Relaxed structures from a DFT study of one Co atom on free-standing monolayer 1H-MoSe2 with a vacancy of one Mo and three of its Se neighbours (cut from the upper face)

They can include metastable forms and reference structures, such as a clean host or a free molecule. Learned potentials proposed many of the starting structures, and made any amorphous part.

A slab (CoMo26Se51, net moment 1 μB), relaxed in r2SCAN+rVV10:
78
Lattice="14.8664 8.5831 0 -14.8664 8.5831 0 0 0 17" pbc="T T F"
Se -0.005 13.321 6.32
Se 3.287 1.931 6.429
Se 9.87 7.635 6.397
Se -9.892 7.655 6.411
Se -4.949 10.449 6.446
Se 4.95 10.462 6.448
Se -6.621 13.325 6.43
Se -3.316 13.294 6.353
Se 3.307 13.319 6.367
Se -3.275 1.913 6.458
Se -4.942 4.745 6.494
Se -1.621 4.705 6.507
Se 1.625 4.691 6.494
Se 4.951 4.753 6.461
Se -6.588 7.604 6.468
Se -3.288 7.585 6.496
Se 0.007 7.572 6.507
Se 3.29 7.599 6.473
Se 6.59 7.618 6.454
Se -1.635 10.449 6.461
Se -8.253 10.467 6.457
Se 1.64 10.463 6.458
Se 8.261 10.486 6.47
Se 6.611 13.343 6.458
Se 13.349 7.782 6.712
Se -13.419 7.842 6.866
Mo -1.676 14.285 7.923
Mo 1.651 14.286 7.936
Mo 11.506 8.521 8.024
Mo -6.606 5.707 8.135
Mo 3.298 5.688 8.128
Mo 6.611 5.709 8.106
Mo -11.486 8.607 8.057
Mo -8.246 8.556 8.12
Mo -4.948 8.565 8.131
Mo -1.642 8.56 8.145
Mo 1.655 8.569 8.134
Mo 4.945 8.565 8.122
Mo 8.246 8.56 8.114
Mo -9.902 11.424 8.115
Mo -6.594 11.423 8.098
Mo -3.299 11.433 8.089
Mo 3.299 11.443 8.092
Mo 6.586 11.428 8.109
Mo 9.905 11.426 8.144
Mo -0.002 11.477 8.087
Mo -4.938 14.292 8.051
Mo 4.917 14.319 8.072
Mo 1.707 2.788 8.154
Mo -1.737 2.855 8.178
Mo -3.3 5.684 8.165
Mo 0.022 5.654 8.173
Se 0.037 1.335 9.261
Se 9.934 7.563 9.739
Se -6.573 13.342 9.735
Se 6.556 13.35 9.749
Se -3.247 13.405 9.687
Se 3.228 13.409 9.696
Se -0.014 13.559 9.669
Se -4.972 4.739 9.807
Se 1.687 4.663 9.803
Se 4.974 4.747 9.771
Se -9.939 7.603 9.76
Se -6.606 7.616 9.79
Se -3.305 7.624 9.801
Se 0.021 7.613 9.799
Se 3.304 7.605 9.788
Se 6.606 7.609 9.775
Se 11.497 10.313 9.842
Se -11.538 10.415 9.798
Se -8.24 10.476 9.766
Se -4.937 10.497 9.766
Se -1.637 10.518 9.76
Se 1.64 10.523 9.756
Se 4.929 10.489 9.768
Se 8.225 10.471 9.774
Se -1.633 4.792 9.902
Co -1.3 2.59 10.68

A slab (CoMo26Se51, net moment 1 μB), relaxed in r2SCAN+rVV10:
78
Lattice="14.8664 8.5831 0 -14.8664 8.5831 0 0 0 17" pbc="T T F"
Se -13.204 7.652 6.737
Se -9.895 7.639 6.824
Se 0.003 13.319 6.792
Se 3.31 13.293 6.801
Se -3.276 13.352 6.835
Se -3.272 1.939 6.888
Se 3.226 1.92 6.872
Se 1.597 4.689 6.938
Se -4.952 4.759 6.922
Se 4.934 4.751 6.92
Se -6.598 7.626 6.91
Se -3.291 7.604 6.944
Se 3.275 7.593 6.944
Se 6.593 7.615 6.92
Se 9.91 7.663 6.863
Se -8.27 10.488 6.897
Se -4.942 10.479 6.914
Se -1.639 10.47 6.935
Se 1.623 10.457 6.927
Se 4.942 10.454 6.91
Se 8.256 10.479 6.913
Se -6.606 13.349 6.902
Se 6.618 13.331 6.884
Se -1.627 4.685 6.953
Se -0.012 7.573 6.97
Se 13.37 7.833 7.012
Mo -11.619 8.52 8.406
Mo 1.664 14.335 8.368
Mo -1.618 14.373 8.407
Mo -8.284 8.573 8.541
Mo 11.552 8.594 8.489
Mo 3.286 11.443 8.544
Mo -4.911 14.329 8.521
Mo 4.92 14.306 8.488
Co 0.289 16.697 8.537
Mo -1.663 2.771 8.607
Mo 1.62 2.786 8.598
Mo -0.01 5.638 8.62
Mo -6.619 5.715 8.562
Mo -3.299 5.685 8.591
Mo 3.275 5.671 8.589
Mo 6.602 5.706 8.569
Mo -4.955 8.574 8.582
Mo -1.655 8.567 8.609
Mo 1.636 8.562 8.605
Mo 4.942 8.561 8.585
Mo 8.264 8.567 8.568
Mo -9.938 11.406 8.551
Mo -6.606 11.435 8.555
Mo 6.592 11.431 8.557
Mo 9.907 11.428 8.572
Mo -3.288 11.47 8.557
Mo 0.001 11.488 8.562
Se -0.002 1.43 9.92
Se -10.029 7.609 10.145
Se 3.233 13.435 10.127
Se -3.209 13.455 10.148
Se 0.025 13.601 10.129
Se -4.978 4.748 10.231
Se 4.948 4.718 10.223
Se -6.643 7.626 10.219
Se 3.294 7.593 10.248
Se 6.612 7.611 10.232
Se 9.973 7.614 10.2
Se -11.614 10.341 10.192
Se 11.564 10.395 10.233
Se -8.274 10.473 10.207
Se -4.942 10.509 10.219
Se -1.643 10.532 10.23
Se 1.639 10.521 10.228
Se 4.93 10.497 10.219
Se 8.244 10.481 10.223
Se -6.566 13.357 10.193
Se 6.554 13.362 10.186
Se 1.652 4.65 10.263
Se -1.676 4.651 10.256
Se -3.316 7.607 10.252
Se -0.009 7.587 10.263

A slab (CoMo26Se51, net moment 1 μB), relaxed in r2SCAN+rVV10:
78
Lattice="14.8664 8.5831 0 -14.8664 8.5831 0 0 0 17" pbc="T T F"
Se -9.927 7.665 6.815
Se 9.921 7.665 6.816
Se -3.279 13.344 6.797
Se -0.002 13.318 6.764
Se 3.275 13.343 6.796
Se -3.224 1.938 6.866
Se 3.221 1.937 6.865
Se -1.597 4.678 6.918
Se 1.592 4.678 6.918
Se -4.942 4.762 6.878
Se 4.938 4.762 6.879
Se 8.261 4.77 6.859
Se -6.607 7.63 6.874
Se -3.286 7.598 6.898
Se -0.003 7.576 6.925
Se 3.28 7.598 6.899
Se 6.601 7.63 6.874
Se -13.345 7.792 6.943
Se 13.341 7.792 6.946
Se -8.278 10.493 6.869
Se -4.947 10.477 6.866
Se -1.64 10.467 6.886
Se 1.634 10.467 6.885
Se 4.942 10.477 6.866
Se 8.274 10.493 6.869
Se 6.6 13.352 6.858
Co 0.001 0.473 8.188
Mo -11.574 8.577 8.45
Mo -1.619 14.321 8.382
Mo 1.615 14.322 8.382
Mo -4.938 2.855 8.53
Mo 4.934 2.855 8.53
Mo -6.613 5.719 8.525
Mo 6.607 5.719 8.525
Mo 9.955 5.748 8.478
Mo -8.284 8.578 8.519
Mo -4.952 8.576 8.536
Mo 4.946 8.576 8.536
Mo 8.278 8.577 8.519
Mo 11.568 8.578 8.45
Mo -6.602 11.44 8.515
Mo 6.597 11.44 8.514
Mo -3.295 11.462 8.513
Mo -0.002 11.476 8.521
Mo 3.289 11.462 8.512
Mo 4.907 14.331 8.477
Mo -1.575 2.791 8.593
Mo 1.574 2.789 8.592
Mo -3.292 5.683 8.554
Mo -0.003 5.659 8.591
Mo 3.287 5.683 8.554
Mo -1.649 8.569 8.56
Mo 1.643 8.569 8.56
Se -0.001 1.628 10.147
Se -3.229 13.432 10.116
Se 3.225 13.433 10.115
Se -0.002 13.535 10.114
Se -4.967 4.75 10.192
Se -1.665 4.687 10.236
Se 1.658 4.686 10.235
Se 4.962 4.75 10.193
Se -9.988 7.62 10.155
Se -6.627 7.628 10.181
Se -3.31 7.61 10.204
Se -0.003 7.607 10.225
Se 3.304 7.61 10.204
Se 6.621 7.628 10.181
Se 9.981 7.62 10.156
Se -11.599 10.41 10.179
Se 11.595 10.41 10.179
Se -8.264 10.488 10.174
Se -4.944 10.505 10.176
Se -1.648 10.519 10.184
Se 1.643 10.519 10.184
Se 4.938 10.505 10.176
Se 8.259 10.489 10.174
Se -6.565 13.365 10.151
Se 6.56 13.365 10.15

A slab (CoMo26Se51, net moment 1 μB), relaxed in r2SCAN+rVV10:
78
Lattice="14.8664 8.5831 0 -14.8664 8.5831 0 0 0 17" pbc="T T F"
Se 13.123 7.676 6.697
Se 9.855 7.669 6.849
Se -3.318 13.339 6.843
Se -0.022 13.382 6.835
Se -3.257 1.948 6.909
Se 3.283 1.971 6.929
Se -8.273 4.806 6.948
Se 8.235 4.779 6.917
Se -9.914 7.705 6.923
Se 6.578 7.658 6.944
Se -4.946 10.492 6.945
Se 8.249 10.525 6.931
Se 3.271 13.388 6.886
Se -1.608 4.706 6.97
Se 1.623 4.708 6.983
Se -4.946 4.786 6.955
Se 4.945 4.789 6.96
Se -3.281 7.625 6.974
Se 0.004 7.601 6.997
Se 3.279 7.635 6.973
Se -6.595 7.651 6.959
Se -8.258 10.51 6.96
Se -1.634 10.495 6.952
Se 1.633 10.508 6.968
Se 4.931 10.514 6.95
Se -13.453 7.937 7.292
Mo 11.576 8.535 8.439
Mo -1.691 14.413 8.406
Mo 9.925 5.761 8.518
Co 14.286 8.375 8.521
Mo 1.62 14.38 8.463
Mo -1.627 2.804 8.632
Mo 1.68 2.798 8.646
Mo -4.949 2.858 8.586
Mo 4.959 2.882 8.619
Mo -6.606 5.743 8.609
Mo -3.28 5.701 8.62
Mo 0.001 5.664 8.646
Mo 3.288 5.717 8.623
Mo 6.608 5.749 8.598
Mo -9.961 5.785 8.575
Mo -8.253 8.6 8.621
Mo -4.942 8.596 8.619
Mo -1.643 8.596 8.631
Mo 1.644 8.599 8.636
Mo 4.938 8.606 8.616
Mo 8.257 8.61 8.575
Mo -11.513 8.666 8.575
Mo -6.594 11.469 8.596
Mo -3.288 11.481 8.576
Mo -0.016 11.523 8.588
Mo 3.283 11.5 8.599
Mo 6.592 11.469 8.595
Se -0.005 1.501 9.997
Se -8.301 4.807 10.236
Se 8.303 4.815 10.223
Se 9.996 7.641 10.181
Se 11.591 10.373 10.213
Se 8.258 10.507 10.245
Se -3.244 13.485 10.161
Se 3.211 13.472 10.205
Se -0.043 13.615 10.153
Se -1.658 4.677 10.291
Se 1.665 4.686 10.289
Se -4.952 4.752 10.259
Se 4.97 4.791 10.269
Se -6.598 7.645 10.276
Se -3.293 7.626 10.278
Se 0 7.615 10.288
Se 3.298 7.639 10.284
Se -9.942 7.651 10.264
Se 6.623 7.66 10.255
Se -11.554 10.457 10.303
Se -8.237 10.52 10.267
Se -4.928 10.536 10.254
Se 4.932 10.536 10.258
Se -1.645 10.553 10.257
Se 1.627 10.561 10.258

A slab (CoMo26Se51, net moment 1 μB), relaxed in r2SCAN+rVV10:
78
Lattice="14.8664 8.5831 0 -14.8664 8.5831 0 0 0 17" pbc="T T F"
Se -3.378 13.294 6.739
Se 3.376 13.294 6.739
Se -9.907 7.661 6.843
Se 9.905 7.661 6.843
Se -0.001 13.323 6.764
Se -3.275 1.925 6.867
Se 3.273 1.926 6.867
Se -1.625 4.71 6.943
Se 1.623 4.711 6.943
Se -8.227 4.76 6.884
Se -4.935 4.769 6.921
Se 4.933 4.769 6.92
Se 8.226 4.76 6.884
Se -6.597 7.627 6.91
Se -3.278 7.622 6.939
Se 3.276 7.623 6.939
Se 6.595 7.627 6.91
Se -8.273 10.488 6.903
Se -4.962 10.459 6.897
Se -1.617 10.482 6.924
Se 1.615 10.482 6.924
Se 4.96 10.459 6.898
Se 8.271 10.488 6.903
Se -0.001 7.588 6.975
Se -13.324 7.743 6.99
Se 13.321 7.742 6.989
Mo -1.762 14.287 8.338
Mo 1.76 14.287 8.338
Mo -11.553 8.58 8.473
Mo 11.551 8.58 8.474
Mo -6.609 11.437 8.546
Mo 6.607 11.437 8.547
Mo -3.302 11.461 8.522
Mo -0.001 11.546 8.542
Mo 3.3 11.462 8.522
Mo -4.935 14.31 8.487
Mo 4.933 14.311 8.486
Mo -1.689 2.787 8.579
Mo 1.687 2.787 8.578
Mo -0.001 5.649 8.619
Mo -6.601 5.72 8.563
Mo -3.289 5.709 8.588
Mo 3.287 5.709 8.588
Mo 6.599 5.72 8.563
Mo -8.272 8.571 8.554
Mo -4.951 8.574 8.578
Mo -1.645 8.59 8.608
Mo 1.643 8.59 8.608
Mo 4.949 8.575 8.578
Mo 8.27 8.571 8.554
Mo -9.928 11.431 8.563
Mo 9.926 11.431 8.563
Co -0.002 16.055 8.75
Se -0.001 1.234 9.371
Se -3.265 13.415 10.13
Se 3.263 13.415 10.13
Se -0.001 13.91 10.123
Se -1.669 4.655 10.247
Se 1.667 4.655 10.247
Se -4.958 4.752 10.226
Se 4.956 4.752 10.226
Se -9.978 7.599 10.176
Se -6.624 7.626 10.224
Se 6.622 7.626 10.224
Se 9.976 7.599 10.177
Se -11.583 10.385 10.225
Se 11.581 10.385 10.226
Se -8.261 10.484 10.21
Se -4.94 10.509 10.205
Se 4.938 10.51 10.206
Se 8.259 10.484 10.21
Se -1.635 10.575 10.211
Se 1.633 10.575 10.211
Se -6.575 13.362 10.181
Se 6.573 13.362 10.181
Se -3.303 7.626 10.252
Se -0.001 7.602 10.261
Se 3.301 7.626 10.252

A slab (CoMo26Se51, net moment 1 μB), relaxed in r2SCAN+rVV10:
78
Lattice="14.8664 8.5831 0 -14.8664 8.5831 0 0 0 17" pbc="T T F"
Se -9.915 7.668 6.813
Se 9.911 7.668 6.816
Se -13.289 7.774 6.817
Se 13.299 7.783 6.845
Se -3.273 13.368 6.804
Se 0 13.366 6.772
Se 3.272 13.366 6.801
Se -3.221 1.935 6.866
Se 3.219 1.936 6.865
Se -1.591 4.674 6.918
Se 1.589 4.678 6.916
Se -8.255 4.774 6.856
Se -4.934 4.765 6.883
Se 4.933 4.765 6.882
Se 8.255 4.775 6.858
Se -6.598 7.637 6.878
Se -3.278 7.607 6.905
Se -0.002 7.587 6.931
Se 3.275 7.608 6.904
Se 6.595 7.637 6.878
Se -8.273 10.498 6.867
Se -4.939 10.491 6.874
Se -1.634 10.491 6.892
Se 1.631 10.49 6.89
Se 4.937 10.491 6.873
Se 8.272 10.498 6.869
Co 0.023 0.055 8.311
Mo -11.599 8.557 8.431
Mo 11.586 8.561 8.439
Mo -1.617 14.395 8.385
Mo 1.618 14.4 8.381
Mo -4.935 2.851 8.53
Mo 4.934 2.85 8.528
Mo -6.606 5.724 8.527
Mo 6.604 5.724 8.528
Mo -9.948 5.754 8.471
Mo 9.947 5.755 8.476
Mo -8.28 8.588 8.518
Mo -4.946 8.585 8.541
Mo 4.943 8.585 8.54
Mo 8.275 8.587 8.52
Mo -6.603 11.449 8.517
Mo -3.284 11.483 8.516
Mo -0.001 11.509 8.526
Mo 3.281 11.482 8.514
Mo 6.601 11.45 8.516
Mo -1.581 2.769 8.588
Mo 1.582 2.775 8.585
Mo -3.281 5.683 8.555
Mo -0.001 5.658 8.589
Mo 3.279 5.684 8.554
Mo -1.644 8.586 8.566
Mo 1.64 8.586 8.564
Se 0.004 1.539 10.087
Se -9.997 7.625 10.144
Se 9.987 7.625 10.15
Se -3.22 13.47 10.111
Se 3.219 13.473 10.107
Se 0.003 13.591 10.111
Se -1.656 4.667 10.228
Se 1.655 4.668 10.228
Se 4.956 4.75 10.191
Se -4.959 4.75 10.192
Se 8.298 4.79 10.154
Se -6.624 7.635 10.182
Se -3.302 7.616 10.206
Se -0.001 7.612 10.226
Se 3.299 7.616 10.205
Se 6.619 7.635 10.183
Se -11.602 10.391 10.171
Se 11.598 10.394 10.176
Se -8.264 10.493 10.177
Se -4.937 10.52 10.177
Se -1.641 10.544 10.192
Se 1.64 10.544 10.191
Se 4.934 10.522 10.176
Se 8.26 10.494 10.178
Se 6.565 13.374 10.152

A slab (CoMo26Se51, net moment 3 μB), relaxed in r2SCAN+rVV10:
78
Lattice="14.8664 8.5831 0 -14.8664 8.5831 0 0 0 17" pbc="T T F"
Se -3.378 13.303 6.739
Se 3.376 13.303 6.739
Se -9.906 7.67 6.843
Se 9.905 7.67 6.843
Se -0.001 13.332 6.763
Se -3.275 1.935 6.867
Se 3.274 1.935 6.867
Se -1.625 4.72 6.943
Se 1.623 4.72 6.943
Se -8.228 4.77 6.884
Se -4.935 4.779 6.921
Se 4.933 4.779 6.921
Se 8.226 4.77 6.884
Se -6.596 7.636 6.91
Se -3.278 7.632 6.939
Se 3.277 7.632 6.939
Se 6.595 7.636 6.91
Se -8.273 10.497 6.903
Se -4.962 10.469 6.897
Se -1.617 10.491 6.923
Se 1.615 10.491 6.923
Se 4.96 10.469 6.897
Se 8.271 10.497 6.904
Se -0.001 7.598 6.974
Se -13.324 7.753 6.991
Se 13.322 7.753 6.991
Mo -1.76 14.296 8.338
Mo 1.758 14.297 8.338
Mo -9.933 5.737 8.487
Mo 9.931 5.737 8.487
Mo -11.552 8.59 8.473
Mo 11.55 8.59 8.473
Mo -6.609 11.447 8.547
Mo 6.607 11.447 8.547
Mo -3.302 11.471 8.522
Mo 3.3 11.471 8.522
Mo -0.001 11.556 8.541
Mo -1.689 2.796 8.578
Mo 1.688 2.796 8.578
Mo -4.941 2.857 8.564
Mo 4.939 2.857 8.563
Mo -6.601 5.73 8.563
Mo -3.288 5.719 8.588
Mo -0.001 5.659 8.619
Mo 3.287 5.719 8.588
Mo 6.599 5.73 8.563
Mo -8.271 8.58 8.554
Mo -4.95 8.584 8.579
Mo -1.644 8.599 8.607
Mo 1.643 8.599 8.607
Mo 4.949 8.584 8.579
Mo 8.27 8.58 8.554
Co -0.001 16.068 8.751
Se -0.001 1.243 9.367
Se -3.264 13.424 10.129
Se 3.262 13.424 10.129
Se -0.001 13.918 10.123
Se -1.669 4.664 10.247
Se 1.667 4.664 10.247
Se -8.293 4.788 10.181
Se -4.957 4.762 10.226
Se 4.956 4.762 10.226
Se 8.292 4.788 10.181
Se -9.978 7.609 10.177
Se -6.624 7.635 10.224
Se 6.622 7.635 10.224
Se 9.976 7.609 10.177
Se -11.583 10.395 10.226
Se 11.581 10.395 10.226
Se -8.261 10.493 10.211
Se -4.94 10.519 10.206
Se 4.938 10.519 10.206
Se 8.259 10.493 10.211
Se -1.635 10.584 10.21
Se 1.633 10.584 10.21
Se -3.302 7.636 10.252
Se -0.001 7.612 10.261
Se 3.301 7.635 10.252

A slab (CoMo26Se51, net moment 1 μB), relaxed in r2SCAN+rVV10:
78
Lattice="14.8664 8.5831 0 -14.8664 8.5831 0 0 0 17" pbc="T T F"
Se -3.312 1.913 6.82
Se -0.001 1.855 6.751
Se 3.31 1.913 6.819
Se -1.669 4.765 6.849
Se 1.667 4.765 6.849
Se -9.907 7.647 6.849
Se 9.905 7.647 6.849
Se -13.262 7.657 6.752
Se 13.259 7.657 6.752
Se -3.292 13.34 6.849
Se -0.001 13.344 6.82
Se 3.29 13.34 6.849
Se -8.249 4.763 6.929
Se -4.953 4.755 6.939
Se 4.951 4.755 6.939
Se 8.247 4.763 6.929
Se -6.605 7.629 6.945
Se -3.305 7.633 6.945
Se -0.001 7.644 6.929
Se 3.303 7.634 6.945
Se 6.603 7.629 6.945
Se -8.274 10.495 6.939
Se -4.959 10.489 6.945
Se -1.643 10.502 6.939
Se 1.64 10.502 6.939
Se 4.957 10.49 6.946
Se 8.272 10.495 6.939
Co -0.001 0.001 8.15
Mo -1.589 2.805 8.414
Mo 1.587 2.806 8.414
Mo -11.644 8.559 8.414
Mo 11.642 8.559 8.414
Mo -1.635 14.389 8.415
Mo 1.633 14.389 8.415
Mo -9.954 5.748 8.525
Mo -0.001 5.675 8.525
Mo 9.953 5.748 8.525
Mo -4.905 2.832 8.577
Mo 4.903 2.832 8.576
Mo -6.605 5.716 8.596
Mo -3.285 5.696 8.576
Mo 3.283 5.696 8.576
Mo 6.603 5.716 8.596
Mo -8.293 8.581 8.576
Mo -4.956 8.584 8.607
Mo -1.649 8.59 8.596
Mo 1.646 8.59 8.596
Mo 4.954 8.584 8.607
Mo 8.291 8.581 8.576
Mo -6.616 11.446 8.596
Mo 6.613 11.446 8.596
Mo -3.291 11.475 8.576
Mo -0.001 11.504 8.577
Mo 3.289 11.475 8.576
Se -3.085 1.782 10.145
Se 3.083 1.782 10.144
Se -0.001 13.607 10.145
Se -1.596 4.638 10.162
Se 1.594 4.638 10.162
Se -4.928 4.737 10.241
Se 4.926 4.737 10.24
Se -8.305 4.795 10.223
Se 8.303 4.795 10.222
Se -10.054 7.648 10.162
Se -6.636 7.63 10.249
Se -3.291 7.606 10.249
Se -0.001 7.579 10.223
Se 3.289 7.606 10.249
Se 6.633 7.63 10.249
Se 10.052 7.648 10.163
Se -8.303 10.483 10.24
Se -4.943 10.515 10.249
Se -1.639 10.533 10.24
Se 1.637 10.533 10.24
Se 4.94 10.515 10.249
Se 8.3 10.483 10.241
Se -3.219 13.467 10.163
Se 3.217 13.468 10.163

A slab (Mo26Se51), relaxed in r2SCAN+rVV10:
77
Lattice="14.8664 8.5831 0 -14.8664 8.5831 0 0 0 17" pbc="T T F"
Se -9.889 7.669 6.847
Se 9.889 7.669 6.847
Se -3.318 13.313 6.803
Se 0 13.316 6.768
Se 3.319 13.313 6.803
Se -3.286 1.942 6.859
Se 3.286 1.942 6.86
Se -1.632 4.723 6.912
Se 1.632 4.723 6.912
Se -8.261 4.773 6.891
Se -4.957 4.773 6.905
Se 4.957 4.772 6.905
Se 8.261 4.773 6.891
Se -6.593 7.631 6.901
Se -3.291 7.619 6.914
Se 0 7.585 6.937
Se 3.291 7.619 6.914
Se 6.593 7.631 6.901
Se -8.253 10.495 6.902
Se -4.953 10.472 6.892
Se -1.638 10.468 6.906
Se 1.638 10.468 6.906
Se 4.953 10.472 6.892
Se 8.253 10.495 6.902
Se -13.38 7.802 7.259
Se 13.38 7.802 7.258
Mo -1.668 14.275 8.373
Mo 1.668 14.275 8.374
Mo -9.949 5.748 8.51
Mo 9.949 5.748 8.51
Mo -11.489 8.614 8.49
Mo 11.489 8.614 8.49
Mo -6.592 11.444 8.548
Mo -3.303 11.447 8.537
Mo 3.303 11.447 8.538
Mo 6.592 11.444 8.548
Mo 0 11.482 8.537
Mo -1.691 2.825 8.567
Mo 1.691 2.825 8.567
Mo -4.955 2.86 8.555
Mo 4.955 2.86 8.555
Mo -6.612 5.728 8.557
Mo -3.297 5.71 8.564
Mo 0 5.654 8.583
Mo 3.297 5.71 8.564
Mo 6.612 5.728 8.557
Mo -8.249 8.578 8.557
Mo -4.946 8.579 8.567
Mo -1.647 8.571 8.577
Mo 1.648 8.571 8.577
Mo 4.947 8.579 8.567
Mo 8.249 8.578 8.557
Se 0 1.371 9.48
Se -3.238 13.413 10.14
Se 3.239 13.413 10.14
Se 0 13.561 10.12
Se -1.669 4.681 10.229
Se 1.67 4.681 10.229
Se -4.965 4.763 10.213
Se 4.965 4.763 10.213
Se -9.941 7.619 10.196
Se -6.607 7.629 10.222
Se -3.299 7.618 10.231
Se 0 7.593 10.23
Se 3.299 7.618 10.232
Se 6.607 7.629 10.222
Se 9.941 7.619 10.196
Se -11.57 10.426 10.224
Se 11.57 10.426 10.224
Se -8.248 10.496 10.208
Se -4.939 10.503 10.212
Se -1.64 10.52 10.202
Se 1.64 10.52 10.203
Se 4.94 10.503 10.212
Se 8.249 10.497 10.208
Se -6.564 13.369 10.185
Se 6.565 13.369 10.185
